Relaxed structures: I-4 Ni3P(100) on I4/mmm Sr2TiO4(001)

2 cells of Ni3P(100) on 5 of Sr2TiO4(001), with [010] along [2-10]; the film is strained by +0.5% and −1.9% in the plane and +1.1% along its normal. The learned potential PET-MAD placed the film on the substrate, for up to three pairs of terminations. DFT then relaxed up to 6 Å on each side of the interface, with the rest of the substrate held and the rest of the film rigid, and the same atoms of each slab alone.

The interface (72 Ni, 60 O, 24 P, 30 Sr and 15 Ti atoms), relaxed in r2SCAN+rVV10:
201
Lattice="3.8813 7.7626 0 -7.7626 3.8813 0 0 0 44.8" pbc="T T F"
O -3.888 3.88 6.889
O -0.007 3.88 6.889
O -3.888 7.762 6.889
O -0.007 7.762 6.889
O 3.874 7.762 6.889
Sr -1.936 1.946 7.055
Sr -5.817 5.828 7.055
Sr -1.936 5.828 7.055
Sr 1.946 5.828 7.055
Sr -1.936 9.709 7.055
Ti 0.002 0.004 8.829
O -3.884 1.941 8.841
O -0.003 1.942 8.841
O -5.825 3.882 8.842
Ti -3.879 3.885 8.829
O -1.944 3.882 8.842
Ti 0.002 3.885 8.829
O 1.937 3.883 8.842
O -3.884 5.823 8.841
O -0.003 5.823 8.841
Ti -3.879 7.767 8.829
O -1.944 7.764 8.842
Ti 0.002 7.767 8.829
O 1.937 7.764 8.842
O -3.884 9.704 8.841
Sr -1.939 1.944 10.687
Sr -5.82 5.825 10.687
Sr -1.939 5.825 10.687
Sr 1.942 5.825 10.687
Sr -1.939 9.706 10.687
O -3.886 3.882 10.842
O -0.005 3.882 10.842
O -3.886 7.764 10.842
O -0.005 7.763 10.842
O 3.876 7.763 10.842
O -1.941 1.941 13.155
O -5.822 5.822 13.155
O -1.941 5.822 13.155
O 1.941 5.822 13.155
O -1.941 9.703 13.155
Sr 0 0 13.314
Sr -3.881 3.881 13.314
Sr 0 3.881 13.314
Sr -3.881 7.763 13.314
Sr 0 7.763 13.314
O -3.881 1.941 15.144
Ti -1.941 1.941 15.144
O 0 1.941 15.144
O -5.822 3.881 15.144
O -1.941 3.881 15.144
O 1.941 3.881 15.144
Ti -5.822 5.822 15.144
O -3.881 5.822 15.144
Ti -1.941 5.822 15.144
O 0 5.822 15.144
Ti 1.941 5.822 15.144
O -1.941 7.763 15.144
O 1.941 7.763 15.144
O -3.881 9.703 15.144
Ti -1.941 9.703 15.144
Sr 0 0 16.975
Sr -3.881 3.881 16.975
Sr 0 3.881 16.975
Sr -3.881 7.763 16.975
Sr 0 7.763 16.975
O -1.941 1.941 17.134
O -5.822 5.822 17.134
O -1.941 5.822 17.134
O 1.941 5.822 17.134
O -1.941 9.703 17.134
O -3.884 3.93 19.446
O 0.025 3.865 19.407
O 0 7.782 19.427
O -3.862 11.62 19.444
O -3.889 7.729 19.453
Sr -1.899 1.961 19.601
Sr -5.857 5.823 19.609
Sr -1.918 5.79 19.606
Sr 1.931 5.811 19.602
Sr -1.929 9.729 19.594
O 0.006 1.922 21.442
O -3.864 1.96 21.393
Ti -7.758 3.88 21.434
O -5.801 3.877 21.423
Ti -3.875 3.892 21.406
O -1.939 3.894 21.389
O 0.021 5.836 21.394
O -1.952 7.745 21.427
O -5.801 7.752 21.446
Ti -3.89 7.755 21.356
Ti 0.023 7.757 21.37
O 1.951 7.763 21.434
O -3.881 9.668 21.405
Ti 0.007 3.897 21.476
O -3.878 5.835 21.49
Sr -1.905 2.063 23.245
Sr -1.946 9.629 23.157
O -0.024 3.9 23.319
Sr -5.771 5.825 23.34
Sr 1.932 5.76 23.335
O -0.033 7.82 23.321
O -3.817 3.901 23.441
Sr -1.991 5.865 23.364
O -3.801 11.52 23.362
O -3.917 7.787 23.615
Ni 0.28 7.984 25.095
Ni -3.671 11.253 25.233
Ni -3.874 3.795 25.383
Ni -4.192 7.984 25.586
Ni 0.032 1.976 25.855
P 2.177 8.341 25.949
P -1.777 10.376 25.946
Ni -0.425 6.038 26.127
P -5.874 6.777 26.345
P -2.1 4.668 26.411
Ni 2.174 6.275 26.492
Ni -1.632 8.308 26.49
Ni -2.136 2.497 26.938
Ni -5.954 4.538 26.927
Ni -3.904 5.873 27.13
Ni -0.044 3.911 27.244
Ni -3.375 9.941 27.388
Ni 0.557 7.985 27.487
Ni -4.431 2.653 27.736
Ni -0.549 0.644 27.828
P -3.156 7.867 27.933
P 0.724 5.87 28.033
Ni -5.354 8.171 27.974
Ni -1.622 6.3 28.155
Ni -2.587 4.144 28.7
Ni -6.468 6.121 28.727
P -0.943 2.566 28.85
P -4.834 4.531 28.838
Ni -1.417 8.679 29.138
Ni 2.451 6.682 29.169
Ni -2.706 1.433 29.448
Ni -6.581 3.347 29.415
Ni 0.189 4.375 29.637
Ni -3.724 6.328 29.581
Ni 0.028 6.861 29.914
Ni -3.839 8.79 29.886
P -1.747 5.511 30.321
P -5.593 7.458 30.316
Ni -0.346 1.14 30.4
Ni -4.239 3.09 30.387
Ni -1.669 3.379 30.919
Ni -5.55 5.319 30.919
P 1.77 7.671 30.98
P -2.111 9.611 30.98
Ni 1.748 5.438 31.384
Ni -2.133 7.378 31.384
Ni -0.073 8.762 31.689
Ni -3.955 10.703 31.689
Ni 0.572 3.153 31.881
Ni -3.31 5.094 31.881
Ni -0.564 5.538 32.18
Ni -4.445 7.479 32.18
P -3.173 3.008 32.464
P -7.054 4.949 32.464
Ni -1.552 1.425 32.586
Ni -5.433 3.366 32.586
Ni 1.244 7.073 33.15
Ni -2.638 9.014 33.15
P -0.989 7.41 33.305
P -4.87 9.35 33.305
Ni -1.429 3.832 33.587
Ni -5.31 5.772 33.587
Ni 1.155 4.297 33.905
Ni -2.726 6.238 33.905
Ni 0.144 9.255 34.063
Ni -3.737 11.196 34.063
Ni 0.066 2.043 34.38
Ni -3.815 3.983 34.38
P 2.131 8.402 34.738
P -1.75 10.343 34.738
Ni -0.354 5.953 34.804
Ni -4.236 7.894 34.804
Ni 2.152 6.242 35.314
Ni -1.73 8.183 35.314
P -2.109 4.783 35.486
P -5.99 6.724 35.486
Ni -2.054 2.525 35.736
Ni -5.935 4.465 35.736
Ni 0.522 7.915 36.252
Ni -3.36 9.856 36.252
Ni -0.089 3.968 36.365
Ni -3.97 5.909 36.365
Ni -0.508 0.705 36.53
Ni -4.389 2.646 36.53
Ni -1.48 6.281 36.995
Ni -5.362 8.222 36.995
P 0.704 5.9 37.064
P -3.178 7.841 37.064
Ni -2.562 4.06 37.542
Ni -6.443 6.001 37.542
P -0.844 2.468 37.828
P -4.725 4.409 37.828
Ni 2.477 6.777 37.75
Ni -1.405 8.717 37.75
Ni -2.697 1.519 37.96
Ni -6.578 3.46 37.96

The strained slab of I-4 Ni3P(100) alone (72 Ni and 24 P atoms), relaxed in r2SCAN+rVV10:
96
Lattice="3.8813 7.7626 0 -7.7626 3.8813 0 0 0 25.6" pbc="T T F"
Ni 0.247 9.174 6.49
Ni -3.634 11.116 6.49
Ni 0.148 1.903 6.829
Ni -3.733 3.843 6.829
P 2.196 8.326 6.838
P -1.686 10.266 6.838
Ni -0.321 6.238 7.174
Ni -4.203 8.178 7.174
P -1.934 4.801 7.448
P -5.815 6.741 7.449
Ni 2.244 6.315 7.653
Ni -1.638 8.255 7.652
Ni -1.99 2.537 7.941
Ni -5.871 4.478 7.941
Ni 0.033 3.932 8.243
Ni -3.848 5.872 8.243
Ni 0.646 8.022 8.568
Ni -3.235 9.963 8.568
Ni -0.52 0.656 8.831
Ni -4.402 2.596 8.831
P 0.732 5.917 9.107
P -3.149 7.857 9.107
Ni -1.56 6.267 9.255
Ni -5.442 8.208 9.256
Ni -2.546 4.121 9.772
Ni -6.427 6.062 9.772
P -0.896 2.557 9.877
P -4.777 4.497 9.877
Ni 2.498 6.729 10.239
Ni -1.384 8.67 10.239
Ni -2.659 1.448 10.529
Ni -6.54 3.388 10.529
Ni 0.186 4.376 10.686
Ni -3.695 6.316 10.685
Ni 0.066 6.865 11.015
Ni -3.815 8.805 11.015
P -1.714 5.505 11.407
P -5.595 7.445 11.407
Ni -0.322 1.16 11.476
Ni -4.203 3.1 11.476
Ni -1.638 3.386 12.005
Ni -5.519 5.326 12.005
P 1.801 7.678 12.066
P -2.08 9.619 12.066
Ni 1.78 5.445 12.47
Ni -2.102 7.385 12.47
Ni -0.042 8.769 12.774
Ni -3.924 10.71 12.774
Ni 0.603 3.16 12.966
Ni -3.279 5.101 12.966
Ni -0.533 5.545 13.266
Ni -4.414 7.486 13.266
P -3.142 3.015 13.55
P -7.023 4.956 13.55
Ni -1.52 1.433 13.672
Ni -5.402 3.373 13.672
Ni 1.275 7.08 14.235
Ni -2.606 9.021 14.235
P -0.958 7.417 14.391
P -4.839 9.357 14.391
Ni -1.398 3.839 14.673
Ni -5.279 5.78 14.673
Ni 1.186 4.304 14.991
Ni -2.695 6.245 14.991
Ni 0.176 9.262 15.148
Ni -3.706 11.203 15.148
Ni 0.097 2.05 15.466
Ni -3.784 3.991 15.466
P 2.163 8.409 15.824
P -1.719 10.35 15.824
Ni -0.323 5.96 15.89
Ni -4.205 7.901 15.89
Ni 2.183 6.249 16.399
Ni -1.699 8.19 16.399
P -2.078 4.79 16.572
P -5.959 6.731 16.572
Ni -2.023 2.532 16.822
Ni -5.904 4.472 16.822
Ni 0.553 7.922 17.338
Ni -3.329 9.863 17.338
Ni -0.058 3.975 17.451
Ni -3.939 5.916 17.451
Ni -0.476 0.712 17.616
Ni -4.358 2.653 17.616
Ni -1.449 6.288 18.081
Ni -5.331 8.229 18.081
P 0.735 5.907 18.15
P -3.146 7.848 18.15
Ni -2.531 4.067 18.628
Ni -6.412 6.008 18.628
Ni 2.508 6.784 18.836
Ni -1.374 8.725 18.836
P -0.813 2.475 18.913
P -4.694 4.416 18.913
Ni -2.666 1.526 19.046
Ni -6.547 3.467 19.046

The interface (72 Ni, 60 O, 24 P, 30 Sr and 15 Ti atoms), relaxed in r2SCAN+rVV10:
201
Lattice="3.8813 7.7626 0 -7.7626 3.8813 0 0 0 44.8" pbc="T T F"
O -3.888 3.88 6.781
O -0.007 3.88 6.781
O -3.888 7.762 6.781
O -0.007 7.762 6.781
O 3.874 7.762 6.781
Sr -1.936 1.946 6.947
Sr -5.817 5.828 6.947
Sr -1.936 5.828 6.947
Sr 1.946 5.828 6.947
Sr -1.936 9.709 6.947
Ti 0.002 0.004 8.721
O -3.884 1.941 8.733
O -0.003 1.942 8.733
O -5.825 3.882 8.735
Ti -3.879 3.885 8.721
O -1.944 3.882 8.735
Ti 0.002 3.885 8.721
O 1.937 3.883 8.735
O -3.884 5.823 8.733
O -0.003 5.823 8.733
Ti -3.879 7.767 8.721
O -1.944 7.764 8.735
Ti 0.002 7.767 8.721
O 1.937 7.764 8.735
O -3.884 9.704 8.733
Sr -1.939 1.944 10.579
Sr -5.82 5.825 10.579
Sr -1.939 5.825 10.579
Sr 1.942 5.825 10.579
Sr -1.939 9.706 10.579
O -3.886 3.882 10.734
O -0.005 3.882 10.734
O -3.886 7.764 10.734
O -0.005 7.763 10.734
O 3.876 7.763 10.734
O -1.941 1.941 13.047
O -5.822 5.822 13.047
O -1.941 5.822 13.047
O 1.941 5.822 13.047
O -1.941 9.703 13.047
Sr 0 0 13.206
Sr -3.881 3.881 13.206
Sr 0 3.881 13.206
Sr -3.881 7.763 13.206
Sr 0 7.763 13.206
O -3.881 1.941 15.037
Ti -1.941 1.941 15.037
O 0 1.941 15.037
O -5.822 3.881 15.037
O -1.941 3.881 15.037
O 1.941 3.881 15.037
Ti -5.822 5.822 15.037
O -3.881 5.822 15.037
Ti -1.941 5.822 15.037
O 0 5.822 15.037
Ti 1.941 5.822 15.037
O -1.941 7.763 15.037
O 1.941 7.763 15.037
O -3.881 9.703 15.037
Ti -1.941 9.703 15.037
Sr 0 0 16.867
Sr -3.881 3.881 16.867
Sr 0 3.881 16.867
Sr -3.881 7.763 16.867
Sr 0 7.763 16.867
O -1.941 1.941 17.026
O -5.822 5.822 17.026
O -1.941 5.822 17.026
O 1.941 5.822 17.026
O -1.941 9.703 17.026
O -7.713 3.891 19.34
O -3.848 3.873 19.313
O -3.92 7.746 19.306
O 0.014 7.78 19.305
O -0.06 3.875 19.353
Sr -1.917 1.871 19.489
Sr 1.949 5.818 19.519
Sr -5.846 5.893 19.498
Sr -1.894 5.887 19.502
Sr -1.984 9.638 19.491
Ti -3.869 3.887 21.13
O -0.003 1.952 21.266
Ti -7.749 3.888 21.325
Ti -0.009 3.881 21.328
O 1.915 3.887 21.337
O -0.003 5.791 21.31
O -1.945 7.777 21.262
O 1.959 7.755 21.327
O -3.87 9.728 21.33
O -3.873 1.982 21.406
O -5.764 3.889 21.374
O -1.981 3.886 21.434
O -3.87 5.783 21.381
Ti -0.003 7.734 21.381
Ti -3.867 7.768 21.387
Sr -1.911 1.897 23.12
Sr -5.787 5.883 23.184
O -0.067 7.635 23.193
O -3.879 7.807 23.211
Sr -1.928 9.712 23.154
O 0.047 0.158 23.271
Sr -1.956 5.811 23.344
Sr 1.927 5.775 23.297
O -0.011 3.774 23.373
O -3.891 3.957 23.95
Ni 0.145 0.518 25.143
Ni -0.219 3.32 25.255
Ni -3.673 2.68 25.369
Ni -4.207 4.998 25.552
P 0.746 8.438 25.804
P -3.09 10.308 25.936
Ni 2.262 6.925 26.121
Ni -1.55 8.771 26.102
P -0.955 4.962 26.44
P -4.812 6.889 26.369
Ni 1.399 4.595 26.496
Ni -2.537 6.524 26.523
Ni -1.389 1.65 26.756
Ni -5.296 3.414 27.022
Ni -6.586 5.764 26.992
Ni -2.675 3.902 27.25
Ni 0.028 6.802 27.178
Ni -3.834 8.699 27.235
Ni 0.09 9.292 27.77
Ni -3.846 11.262 27.767
Ni -0.317 3.617 28.076
Ni -4.281 5.586 28.123
P 2.081 5.968 28.074
P -1.79 7.907 28.092
P -2.073 2.375 28.728
Ni -1.669 5.795 28.712
Ni -5.576 7.718 28.701
P -6.017 4.369 28.77
Ni 1.742 7.879 29.108
Ni -2.16 9.802 29.131
Ni -0.1 1.542 29.449
Ni -3.986 3.459 29.448
Ni 0.558 5.614 29.613
Ni -3.337 7.536 29.629
Ni -0.588 7.981 29.932
Ni -4.486 9.921 29.927
P 0.693 3.531 30.22
P -3.189 5.451 30.214
Ni -1.555 3.857 30.324
Ni -5.45 5.816 30.359
Ni -2.627 1.748 30.931
Ni -6.509 3.689 30.931
P 2.896 7.921 31.058
P -0.985 9.861 31.058
Ni -1.445 6.262 31.339
Ni -5.326 8.203 31.339
Ni 1.144 6.771 31.639
Ni -2.737 8.712 31.639
Ni 0.148 1.99 31.831
Ni -3.734 3.931 31.831
Ni 0.014 4.464 32.135
Ni -3.867 6.404 32.135
P -1.756 3.105 32.54
P -5.637 5.046 32.54
Ni -0.376 8.435 32.6
Ni -4.258 10.375 32.6
Ni -1.701 0.943 33.124
Ni -5.582 2.883 33.124
P 1.759 5.286 33.191
P -2.123 7.227 33.191
Ni -2.137 4.979 33.572
Ni -6.019 6.919 33.572
Ni -0.085 6.382 33.898
Ni -3.966 8.322 33.898
Ni -3.335 2.641 34.052
Ni -7.216 4.582 34.052
Ni -0.573 3.12 34.342
Ni -4.454 5.06 34.342
P 0.718 8.335 34.726
P -3.164 10.276 34.726
Ni 2.345 6.776 34.843
Ni -1.536 8.717 34.843
Ni 1.236 4.687 35.327
Ni -2.645 6.628 35.327
P -0.983 5.027 35.474
P -4.864 6.968 35.474
Ni -1.407 1.44 35.755
Ni -5.289 3.38 35.755
Ni -2.711 3.83 35.994
Ni -6.592 5.771 35.994
Ni 0.158 6.764 36.344
Ni -3.723 8.704 36.344
Ni 0.092 9.249 36.636
Ni -3.789 11.189 36.636
Ni -0.398 3.582 36.924
Ni -4.279 5.522 36.924
P 2.187 5.882 37.127
P -1.694 7.823 37.127
Ni -1.877 5.668 37.415
Ni -5.758 7.609 37.415
Ni 1.867 7.91 37.717
Ni -2.015 9.851 37.717
P -2.047 2.42 37.757
P -5.928 4.361 37.757
Ni -0.014 1.54 38.053
Ni -3.895 3.481 38.053

The strained slab of I-4 Ni3P(100) alone (72 Ni and 24 P atoms), relaxed in r2SCAN+rVV10:
96
Lattice="3.8813 7.7626 0 -7.7626 3.8813 0 0 0 25.6" pbc="T T F"
Ni -3.338 2.625 6.53
Ni -7.22 4.566 6.53
Ni -0.644 3.075 6.749
Ni -4.524 5.016 6.749
P 0.83 8.331 6.686
P -3.052 10.272 6.686
Ni 2.415 6.817 6.958
Ni -1.467 8.758 6.958
P -0.981 5.023 7.423
P -4.863 6.964 7.423
Ni 1.285 4.594 7.509
Ni -2.596 6.535 7.509
Ni -1.42 1.341 7.981
Ni -5.301 3.281 7.98
Ni 0.086 6.809 8.13
Ni -3.795 8.749 8.13
Ni -2.697 3.947 8.25
Ni -6.578 5.887 8.25
Ni 0.075 9.239 8.756
Ni -3.806 11.18 8.756
P 2.106 6.001 9.01
P -1.776 7.942 9.01
Ni -0.381 3.65 9.182
Ni -4.261 5.591 9.182
Ni -1.657 5.83 9.686
Ni -5.539 7.77 9.686
P -2.119 2.376 9.767
P -6 4.317 9.767
Ni 1.722 7.851 10.125
Ni -2.159 9.792 10.126
Ni -0.112 1.506 10.441
Ni -3.993 3.446 10.441
Ni 0.571 5.622 10.597
Ni -3.31 7.563 10.597
Ni -0.609 7.977 10.922
Ni -4.491 9.918 10.922
P 0.689 3.535 11.208
P -3.192 5.475 11.208
Ni -1.589 3.887 11.354
Ni -5.47 5.827 11.354
Ni -2.628 1.744 11.926
Ni -6.51 3.685 11.926
P 2.895 7.917 12.053
P -0.986 9.858 12.053
Ni -1.446 6.259 12.334
Ni -5.327 8.199 12.334
Ni 1.143 6.768 12.634
Ni -2.738 8.708 12.634
Ni 0.146 1.986 12.825
Ni -3.735 3.927 12.825
Ni 0.013 4.46 13.13
Ni -3.868 6.401 13.13
P -1.757 3.101 13.535
P -5.638 5.042 13.535
Ni -0.377 8.431 13.595
Ni -4.259 10.371 13.595
Ni -1.702 0.939 14.119
Ni -5.583 2.88 14.119
P 1.757 5.283 14.186
P -2.124 7.223 14.186
Ni -2.138 4.975 14.567
Ni -6.02 6.916 14.567
Ni -0.086 6.378 14.893
Ni -3.967 8.319 14.893
Ni -3.336 2.637 15.047
Ni -7.217 4.578 15.047
Ni -0.574 3.116 15.337
Ni -4.455 5.057 15.337
P 0.717 8.331 15.721
P -3.165 10.272 15.721
Ni 2.344 6.772 15.838
Ni -1.537 8.713 15.838
Ni 1.235 4.684 16.322
Ni -2.646 6.624 16.322
P -0.984 5.023 16.469
P -4.866 6.964 16.469
Ni -1.408 1.436 16.75
Ni -5.29 3.376 16.75
Ni -2.712 3.826 16.989
Ni -6.593 5.767 16.989
Ni 0.157 6.76 17.339
Ni -3.724 8.701 17.339
Ni 0.091 9.245 17.631
Ni -3.79 11.186 17.631
Ni -0.399 3.578 17.919
Ni -4.28 5.519 17.919
P 2.186 5.879 18.122
P -1.696 7.819 18.122
Ni -1.878 5.665 18.41
Ni -5.759 7.605 18.41
Ni 1.866 7.906 18.712
Ni -2.016 9.847 18.712
P -2.048 2.417 18.752
P -5.929 4.357 18.752
Ni -0.015 1.536 19.047
Ni -3.896 3.477 19.047

The interface (72 Ni, 60 O, 24 P, 30 Sr and 15 Ti atoms), relaxed in r2SCAN+rVV10:
201
Lattice="3.8813 7.7626 0 -7.7626 3.8813 0 0 0 44.8" pbc="T T F"
O -3.888 3.88 6.795
O -0.007 3.88 6.795
O -3.888 7.762 6.795
O -0.007 7.762 6.795
O 3.874 7.762 6.795
Sr -1.936 1.946 6.962
Sr -5.817 5.828 6.962
Sr -1.936 5.828 6.962
Sr 1.946 5.828 6.962
Sr -1.936 9.709 6.962
Ti 0.002 0.004 8.735
O -3.884 1.941 8.747
O -0.003 1.942 8.747
O -5.825 3.882 8.749
Ti -3.879 3.885 8.735
O -1.944 3.882 8.749
Ti 0.002 3.885 8.735
O 1.937 3.883 8.749
O -3.884 5.823 8.747
O -0.003 5.823 8.747
Ti -3.879 7.767 8.735
O -1.944 7.764 8.749
Ti 0.002 7.767 8.735
O 1.937 7.764 8.749
O -3.884 9.704 8.747
Sr -1.939 1.944 10.594
Sr -5.82 5.825 10.594
Sr -1.939 5.825 10.594
Sr 1.942 5.825 10.594
Sr -1.939 9.706 10.594
O -3.886 3.882 10.748
O -0.005 3.882 10.748
O -3.886 7.764 10.748
O -0.005 7.763 10.748
O 3.876 7.763 10.748
O -1.941 1.941 13.062
O -5.822 5.822 13.062
O -1.941 5.822 13.062
O 1.941 5.822 13.062
O -1.941 9.703 13.062
Sr 0 0 13.22
Sr -3.881 3.881 13.22
Sr 0 3.881 13.22
Sr -3.881 7.763 13.22
Sr 0 7.763 13.22
O -3.881 1.941 15.051
Ti -1.941 1.941 15.051
O 0 1.941 15.051
O -5.822 3.881 15.051
O -1.941 3.881 15.051
O 1.941 3.881 15.051
Ti -5.822 5.822 15.051
O -3.881 5.822 15.051
Ti -1.941 5.822 15.051
O 0 5.822 15.051
Ti 1.941 5.822 15.051
O -1.941 7.763 15.051
O 1.941 7.763 15.051
O -3.881 9.703 15.051
Ti -1.941 9.703 15.051
Sr 0 0 16.882
Sr -3.881 3.881 16.882
Sr 0 3.881 16.882
Sr -3.881 7.763 16.882
Sr 0 7.763 16.882
O -1.941 1.941 17.041
O -5.822 5.822 17.041
O -1.941 5.822 17.041
O 1.941 5.822 17.041
O -1.941 9.703 17.041
O -3.842 3.92 19.316
O -0.059 3.863 19.327
O 0.004 7.673 19.319
O -0.018 0.012 19.379
O -3.896 7.771 19.358
Sr -1.99 1.914 19.505
Sr -5.745 5.763 19.511
Sr -1.986 5.861 19.503
Sr 1.949 5.876 19.517
Sr -1.943 9.685 19.53
Ti 0.014 3.87 21.158
O 0.011 9.683 21.204
Ti -7.758 3.886 21.335
O -5.835 3.866 21.314
O 1.906 3.866 21.256
O 0.005 1.95 21.392
Ti -3.872 3.843 21.385
O -1.894 3.868 21.43
O -3.88 5.817 21.374
O 0.007 5.773 21.397
Ti -3.924 7.78 21.363
O -1.975 7.772 21.351
Ti -0.01 7.789 21.375
O 1.954 7.77 21.365
O -3.904 9.721 21.381
Sr -1.934 5.894 23.064
O -3.935 3.714 23.208
Sr -5.808 5.679 23.186
O -0.016 7.827 23.219
Sr -1.979 1.909 23.261
Sr 1.971 5.941 23.255
O -4.067 7.796 23.302
Sr -1.964 9.706 23.374
O 0.261 3.767 23.535
O -7.732 3.891 23.454
P 0.277 3.874 25.15
Ni -4.506 7.48 25.191
Ni 0.132 0.31 25.462
P -3.345 5.725 25.716
Ni -1.197 5.326 25.812
Ni -3.813 2.16 26.053
Ni -1.285 2.737 26.15
Ni -5.12 4.529 26.159
Ni 1.47 5.394 26.22
Ni -2.191 7.599 26.345
Ni 1.525 8.1 26.472
Ni -2.447 10.118 26.58
Ni 1.146 2.565 26.65
P -4.165 8.776 26.827
P -0.168 6.848 26.889
Ni -2.857 4.232 27.212
P -0.535 1.122 27.357
Ni -4.152 6.622 27.558
P -4.636 3.062 27.747
Ni -0.176 4.582 27.795
Ni 3.16 6.717 27.896
Ni -0.691 8.614 28.082
Ni -2.402 2.092 28.308
Ni -6.457 4.299 28.297
Ni 2.088 4.427 28.522
Ni -1.863 6.281 28.518
Ni 0.863 6.733 28.821
Ni -3.049 8.712 28.783
Ni -0.041 2.525 29.124
P -5.617 6.234 29.108
P -1.74 4.162 29.16
Ni -4.081 4.64 29.281
Ni 2.72 8.244 29.834
Ni -1.222 10.226 29.864
P -3.451 10.567 29.903
P 0.478 8.627 29.956
Ni -3.865 7.01 30.238
Ni 0.007 5.028 30.274
Ni -1.297 7.485 30.518
Ni 2.585 5.551 30.554
Ni -2.289 2.669 30.722
Ni -6.204 4.631 30.724
Ni 1.447 3.231 31.028
Ni -2.434 5.171 31.028
P -0.323 1.872 31.432
P -4.205 3.813 31.432
Ni 1.056 7.202 31.493
Ni -2.825 9.142 31.493
Ni 3.625 7.5 32.031
Ni -0.257 9.44 32.031
P -0.699 5.97 32.091
P -4.58 7.91 32.091
Ni -0.721 3.736 32.496
Ni -4.602 5.677 32.496
Ni 1.339 5.121 32.8
Ni -2.542 7.061 32.8
Ni -1.895 1.455 32.996
Ni -5.777 3.395 32.996
Ni 0.845 1.867 33.277
Ni -3.037 3.808 33.277
P 2.131 7.145 33.592
P -1.751 9.086 33.592
Ni -0.125 7.505 33.705
Ni -4.006 9.446 33.705
Ni -1.201 5.376 34.253
Ni -5.082 7.316 34.253
P 0.433 3.753 34.397
P -3.448 5.694 34.397
Ni -0.023 0.201 34.749
Ni -3.904 2.142 34.749
Ni -1.281 2.563 35.014
Ni -5.163 4.504 35.014
Ni 1.55 5.607 35.153
Ni -2.332 7.548 35.153
Ni 1.449 8.086 35.548
Ni -2.433 10.027 35.548
P -0.351 6.734 35.844
P -4.232 8.675 35.844
Ni 1.068 2.302 35.87
Ni -2.813 4.242 35.87
Ni -0.276 4.542 36.418
Ni -4.157 6.482 36.418
P -0.736 1.032 36.719
P -4.617 2.973 36.719
Ni 3.169 6.616 36.924
Ni -0.713 8.557 36.924
Ni -2.533 2.252 37.293
Ni -6.414 4.193 37.293
Ni 2.025 4.317 37.353
Ni -1.856 6.257 37.353
Ni 0.842 6.513 37.525
Ni -3.039 8.453 37.525
Ni -0.079 2.651 37.987
P -1.738 4.175 38.033
Ni -3.96 4.592 37.987
P -5.62 6.116 38.033

The strained slab of I-4 Ni3P(100) alone (72 Ni and 24 P atoms), relaxed in r2SCAN+rVV10:
96
Lattice="3.8813 7.7626 0 -7.7626 3.8813 0 0 0 25.6" pbc="T T F"
P 0.46 3.756 6.52
P -3.421 5.696 6.52
Ni -1.193 5.281 6.558
Ni -5.075 7.222 6.558
Ni 0.125 0.28 7.026
Ni -3.756 2.221 7.026
Ni -1.275 2.6 7.196
Ni -5.156 4.54 7.195
Ni 1.517 5.534 7.264
Ni -2.364 7.475 7.264
Ni 1.451 8.086 7.642
Ni -2.43 10.027 7.642
P -0.301 6.771 7.834
P -4.182 8.712 7.834
Ni 1.056 2.37 8.121
Ni -2.826 4.311 8.121
P -0.737 1.124 8.714
P -4.619 3.064 8.714
Ni -0.239 4.575 8.681
Ni -4.121 6.516 8.681
Ni 3.143 6.633 9.005
Ni -0.739 8.573 9.005
Ni -2.576 2.206 9.4
Ni -6.457 4.147 9.4
Ni 2.032 4.368 9.52
Ni -1.85 6.309 9.52
Ni 0.807 6.723 9.806
Ni -3.074 8.664 9.806
P -1.769 4.222 10.169
P -5.651 6.162 10.17
Ni -0.17 2.613 10.299
Ni -4.051 4.553 10.298
Ni 2.663 8.227 10.862
Ni -1.218 10.167 10.862
P 0.42 8.582 10.972
P -3.461 10.523 10.972
Ni -0.01 5.021 11.277
Ni -3.892 6.962 11.277
Ni 2.554 5.514 11.56
Ni -1.328 7.454 11.56
Ni -2.321 2.661 11.774
Ni -6.203 4.602 11.774
Ni 1.428 3.208 12.065
Ni -2.453 5.149 12.065
P -0.342 1.849 12.469
P -4.223 3.79 12.469
Ni 1.038 7.179 12.53
Ni -2.843 9.119 12.53
P -0.717 5.947 13.128
Ni 3.606 7.476 13.068
P -4.599 7.888 13.128
Ni -0.275 9.417 13.068
Ni -0.739 3.713 13.533
Ni -4.62 5.654 13.533
Ni 1.32 5.098 13.837
Ni -2.561 7.038 13.837
Ni -1.914 1.432 14.033
Ni -5.795 3.372 14.033
Ni 0.826 1.845 14.314
Ni -3.055 3.785 14.314
P 2.112 7.122 14.629
P -1.769 9.063 14.629
Ni -0.143 7.482 14.742
Ni -4.024 9.423 14.742
Ni -1.22 5.353 15.29
Ni -5.101 7.293 15.29
P 0.415 3.731 15.434
P -3.467 5.671 15.434
Ni -0.041 0.178 15.786
Ni -3.923 2.119 15.786
Ni -1.3 2.54 16.051
Ni -5.181 4.481 16.051
Ni 1.531 5.584 16.189
Ni -2.35 7.525 16.189
Ni 1.43 8.063 16.585
Ni -2.451 10.004 16.585
Ni 1.05 2.279 16.907
Ni -2.832 4.22 16.907
P -0.369 6.711 16.881
P -4.251 8.652 16.881
Ni -0.294 4.519 17.455
Ni -4.175 6.459 17.455
P -0.755 1.009 17.756
P -4.636 2.95 17.756
Ni 3.15 6.593 17.961
Ni -0.731 8.534 17.961
Ni -2.551 2.229 18.33
Ni -6.433 4.17 18.33
Ni 2.006 4.294 18.39
Ni -1.875 6.234 18.39
Ni 0.824 6.49 18.562
Ni -3.058 8.43 18.562
Ni -0.098 2.628 19.024
Ni -3.979 4.569 19.024
P -1.757 4.152 19.07
P -5.638 6.093 19.07
